Relaxed crystal structures

CoOsAl2 (Fm-3m), relaxed in r2SCAN:
{"group": "Fm-3m", "cell": {"a": 5.863}, "sites": [["Co", "4a", 0, 0, 0], ["Os", "4b", 0.5, 0.5, 0.5], ["Al", "8c", 0.25, 0.25, 0.25]]}

TiCoRu2Al2 (P-3m1), relaxed in r2SCAN:
{"group": "P-3m1", "cell": {"a": 4.203, "c": 5.129}, "sites": [["Ti", "1a", 0, 0, 0], ["Co", "1b", 0, 0, 0.5], ["Ru", "2d", "1/3", "2/3", 0.1761], ["Al", "2d", "1/3", "2/3", 0.6666]]}

HfCoRu2Al2 (P-3m1), relaxed in r2SCAN:
{"group": "P-3m1", "cell": {"a": 4.307, "c": 5.219}, "sites": [["Hf", "1a", 0, 0, 0], ["Co", "1b", 0, 0, 0.5], ["Ru", "2d", "1/3", "2/3", 0.1845], ["Al", "2d", "1/3", "2/3", 0.6667]]}

TaCoAl (Imma), relaxed in r2SCAN:
{"group": "Imma", "cell": {"a": 5.021, "b": 4.808, "c": 6.905}, "sites": [["Ta", "4e", 0, 0.25, 0.6236], ["Co", "4a", 0, 0, 0], ["Al", "4c", 0.25, 0.25, 0.25]]}

Ta2ReCoAl2 (C2/m), relaxed in r2SCAN:
{"group": "C2/m", "cell": {"a": 8.443, "b": 5.046, "c": 5.014, "beta": 123.43}, "sites": [["Co", "2a", 0, 0, 0], ["Re", "2c", 0, 0, 0.5], ["Al", "4e", 0.25, 0.25, 0], ["Ta", "4i", 0.6245, 0, 0.3745]]}

VCoRu3Al3 (R-3m), relaxed in r2SCAN:
{"group": "R-3m", "cell": {"a": 8.345, "c": 5.106}, "sites": [["V", "3a", 0, 0, 0], ["Co", "3b", 0, 0, 0.5], ["Ru", "9d", 0.5, 0, 0.5], ["Al", "9e", 0.5, 0, 0]]}

TiCoRu2Al2 (P3m1), relaxed in r2SCAN:
{"group": "P3m1", "cell": {"a": 4.206, "c": 5.126}, "sites": [["Ti", "1a", 0, 0, 0.003], ["Ru", "1a", 0, 0, 0.4932], ["Co", "1b", "1/3", "2/3", 0.1652], ["Al", "1b", "1/3", "2/3", 0.663], ["Ru", "1c", "2/3", "1/3", 0.8296], ["Al", "1c", "2/3", "1/3", 0.3251]]}

TiCoRu2Al2 (P3m1), relaxed in r2SCAN:
{"group": "P3m1", "cell": {"a": 4.204, "c": 10.262}, "sites": [["Ti", "1a", 0, 0, 0], ["Co", "1b", "1/3", "2/3", 0.0857], ["Al", "1c", "2/3", "1/3", 0.1673], ["Ru", "1a", 0, 0, 0.251], ["Ti", "1b", "1/3", "2/3", 0.3359], ["Co", "1c", "2/3", "1/3", 0.4149], ["Al", "1a", 0, 0, 0.4979], ["Ru", "1b", "1/3", "2/3", 0.58], ["Al", "1c", "2/3", "1/3", 0.6637], ["Ru", "1a", 0, 0, 0.7474], ["Al", "1b", "1/3", "2/3", 0.8355], ["Ru", "1c", "2/3", "1/3", 0.9195]]}
